Relaxed structures: FrBe2BO3F2

In FrBe2BO3F2, one O atom in 12 was replaced by N, S or Br. All runs used one cell of 36 atoms, in which the atoms and the lattice relaxed.

FrBe2BO3F2 (R32), relaxed in HSE12:
{"group": "R32", "cell": {"a": 4.448, "c": 22.305}, "sites": [["B", "3b", 0, 0, 0.5], ["Be", "6c", 0, 0, 0.1913], ["F", "6c", 0, 0, 0.2601], ["Fr", "3a", 0, 0, 0], ["O", "9e", 0, 0.6926, 0.5]]}

N substituting for O in FrBe2BO3F2 (R32), 1 in 12, spin-polarized, relaxed in r2SCAN:
36
Lattice="-4.4914 -2.5957 7.3473 0 5.1279 7.3245 -4.4914 2.5957 -7.3473" pbc="T T T"
Fr -4.523 2.611 -7.158
O -5.982 2.481 -3.831
B -6.662 1.298 -3.674
O -3.6 1.298 -3.674
Be -4.464 2.606 -3.197
F -4.56 2.631 -1.669
Fr -2.337 3.862 -0.011
F -6.613 1.276 1.602
F -2.43 1.309 1.58
F -4.56 5.092 1.646
Be -6.684 1.283 3.134
Be -2.271 1.278 3.104
Be -4.464 5.118 3.175
O -8.261 1.384 3.6
O -1.352 2.559 3.596
B -6.716 -1.298 3.674
N -3.614 -1.298 3.674
O -6.045 -0.101 3.732
O -5.844 2.569 3.728
B -4.468 2.561 3.746
O -3.77 3.744 3.724
O -3.775 1.373 3.799
O -5.982 5.242 3.808
Be -6.762 3.85 4.221
Be -2.193 3.845 4.19
Be -4.508 -0.016 4.328
F -6.922 3.819 5.745
F -2.122 3.852 5.723
F -4.552 -0.05 5.86
Fr -4.523 5.113 7.136
Fr -2.271 1.266 7.336
F -4.552 2.582 8.811
Be -4.508 2.548 10.344
B -4.468 -0.028 10.925
O -3.775 1.159 10.873
O -6.045 2.633 10.939

N substituting for O in FrBe2BO3F2 (R32), 1 in 12, spin-polarized, relaxed in PBEsol:
36
Lattice="-4.4956 -2.5986 7.2805 0 5.1346 7.2583 -4.4956 2.5986 -7.2805" pbc="T T T"
Fr -4.528 2.61 -7.115
O -5.989 2.487 -3.785
B -6.675 1.299 -3.64
O -3.605 1.299 -3.64
Be -4.469 2.605 -3.155
F -4.558 2.627 -1.62
Fr -2.331 3.867 -0.011
F -2.407 1.31 1.538
F -6.642 1.28 1.556
F -4.558 5.106 1.598
Be -6.698 1.284 3.095
Be -2.269 1.28 3.07
Be -4.469 5.128 3.132
B -6.722 -1.299 3.64
N -3.624 -1.299 3.64
O -8.27 1.383 3.578
O -1.358 2.563 3.574
O -6.05 -0.098 3.689
O -5.854 2.571 3.684
B -4.474 2.565 3.702
O -3.774 3.752 3.68
O -3.779 1.374 3.75
O -5.989 5.247 3.763
Be -6.765 3.854 4.189
Be -2.202 3.85 4.164
Be -4.51 -0.015 4.284
F -6.902 3.825 5.721
F -2.146 3.854 5.702
F -4.552 -0.046 5.824
Fr -4.528 5.123 7.093
Fr -2.274 1.268 7.269
F -4.552 2.582 8.715
Be -4.51 2.551 10.255
B -4.474 -0.029 10.837
O -3.779 1.162 10.789
O -6.05 2.634 10.849

N substituting for O in FrBe2BO3F2 (R32), 1 in 12, spin-polarized, relaxed in HSE12:
36
Lattice="-4.4777 -2.5799 7.4297 0 5.1218 7.4156 -4.4777 2.5799 -7.4297" pbc="T T T"
Fr -4.501 2.592 -7.288
O -5.97 2.47 -3.846
B -6.643 1.29 -3.715
O -3.59 1.29 -3.715
Be -4.452 2.59 -3.224
F -4.531 2.609 -1.696
Fr -2.319 3.851 -0.007
F -6.619 1.273 1.645
F -2.384 1.302 1.625
F -4.531 5.093 1.682
Be -6.677 1.281 3.176
Be -2.258 1.28 3.15
Be -4.452 5.111 3.21
B -6.699 -1.29 3.715
N -3.611 -1.29 3.715
O -8.244 1.385 3.659
O -1.352 2.558 3.658
O -6.032 -0.097 3.771
O -3.772 1.375 3.814
O -5.83 2.564 3.758
B -4.46 2.558 3.773
O -3.766 3.736 3.756
O -5.97 5.232 3.832
Be -2.2 3.84 4.24
Be -6.736 3.841 4.265
Be -4.499 -0.003 4.362
F -6.862 3.819 5.79
F -2.141 3.849 5.771
F -4.53 -0.024 5.893
Fr -4.501 5.11 7.274
Fr -2.251 1.271 7.423
F -4.53 2.566 8.953
Be -4.499 2.544 10.483
O -3.772 1.167 11.031
B -4.46 -0.016 11.072
O -6.032 2.639 11.075

S substituting for O in FrBe2BO3F2 (R32), 1 in 12, relaxed in r2SCAN:
36
Lattice="-4.5946 -2.5372 7.2176 0 5.3409 7.3126 -4.5946 2.5372 -7.2176" pbc="T T T"
B -6.607 1.269 -3.609
O -3.656 1.269 -3.609
O -6.004 2.492 -3.609
B -4.567 5.148 -3.563
O -3.846 3.981 -3.489
Be -4.494 2.559 -3.015
F -4.581 2.462 -1.489
Fr -6.852 3.939 0.047
Fr -2.545 3.939 0.047
F -6.893 1.326 1.63
F -2.373 1.33 1.627
F -4.581 5.416 1.584
Be -2.274 1.346 3.144
Be -4.494 5.319 3.11
Be -6.891 1.369 3.155
B -6.879 -1.269 3.609
S -3.78 -1.269 3.609
O -8.461 3.787 3.556
O -3.846 3.897 3.584
O -1.65 5.379 3.562
O -1.361 2.643 3.661
O -5.955 2.698 3.651
B -4.567 2.73 3.658
O -6.004 5.386 3.704
O -6.245 -0.038 3.751
O -3.866 1.554 3.757
Be -6.868 3.995 4.168
Be -2.297 3.972 4.158
Be -4.751 0.322 4.361
F -6.967 4.011 5.686
F -2.299 4.015 5.683
F -4.771 0.393 5.871
Fr -4.627 -2.406 7.168
Fr -4.627 5.21 7.362
F -4.771 2.411 8.659
Be -4.751 2.482 10.17

Br substituting for O in FrBe2BO3F2 (R32), 1 in 12, relaxed in r2SCAN:
36
Lattice="-4.6086 -2.4975 7.6785 0 5.3876 7.8187 -4.6086 2.4975 -7.6785" pbc="T T T"
B -6.477 1.249 -3.839
O -3.648 1.249 -3.839
O -5.985 2.486 -3.805
Be -4.442 2.564 -3.209
F -4.505 2.49 -1.698
Fr -0.079 0.087 0.08
Fr -6.907 3.943 0.07
Fr -2.604 3.943 0.07
F -6.894 1.352 1.834
F -4.505 5.395 1.838
F -2.434 1.375 1.922
Be -6.903 1.4 3.339
Be -4.442 5.321 3.35
Be -2.282 1.413 3.415
B -6.891 -1.249 3.839
Br -3.806 -1.249 3.839
O -1.644 5.401 3.832
O -8.442 1.478 3.943
B -9.176 2.631 3.885
O -5.957 2.713 3.888
O -1.348 2.675 3.93
B -4.567 2.756 3.934
O -3.833 3.91 3.875
O -5.985 5.399 3.945
O -6.253 -0.013 3.987
O -3.881 1.571 4.093
Be -6.891 3.975 4.403
Be -2.295 3.988 4.48
Be -4.894 0.481 4.728
F -7.043 4.013 5.897
F -2.286 4.036 5.985
F -4.878 0.398 6.201
Fr -4.687 5.301 7.739
F -4.878 2.492 9.296
Be -4.894 2.409 10.769
O -3.881 1.319 11.404

Br substituting for O in FrBe2BO3F2 (R32), 1 in 12, relaxed in PBEsol:
36
Lattice="-4.6065 -2.4986 7.6186 0 5.3858 7.7563 -4.6065 2.4986 -7.6186" pbc="T T T"
B -6.49 1.249 -3.809
O -3.654 1.249 -3.809
O -5.989 2.491 -3.776
Be -4.447 2.564 -3.177
F -4.506 2.494 -1.658
Fr -0.072 0.082 0.076
Fr -6.898 3.942 0.069
Fr -2.596 3.942 0.069
F -6.888 1.353 1.796
F -4.506 5.39 1.796
F -2.43 1.374 1.877
Be -6.899 1.4 3.307
Be -4.447 5.321 3.315
Be -2.281 1.408 3.378
B -6.89 -1.249 3.809
Br -3.816 -1.249 3.809
O -3.831 3.911 3.843
O -1.642 5.399 3.802
O -8.438 1.475 3.913
B -9.17 2.633 3.855
O -5.956 2.708 3.861
O -1.349 2.677 3.896
B -4.564 2.753 3.902
O -5.989 5.393 3.914
O -6.249 -0.013 3.955
O -3.873 1.564 4.056
Be -6.887 3.978 4.378
Be -2.293 3.986 4.449
Be -4.889 0.478 4.7
F -7.037 4.012 5.88
F -2.282 4.033 5.961
F -4.87 0.392 6.179
Fr -4.678 5.304 7.681
F -4.87 2.495 9.196
Be -4.889 2.409 10.675
O -3.873 1.323 11.319
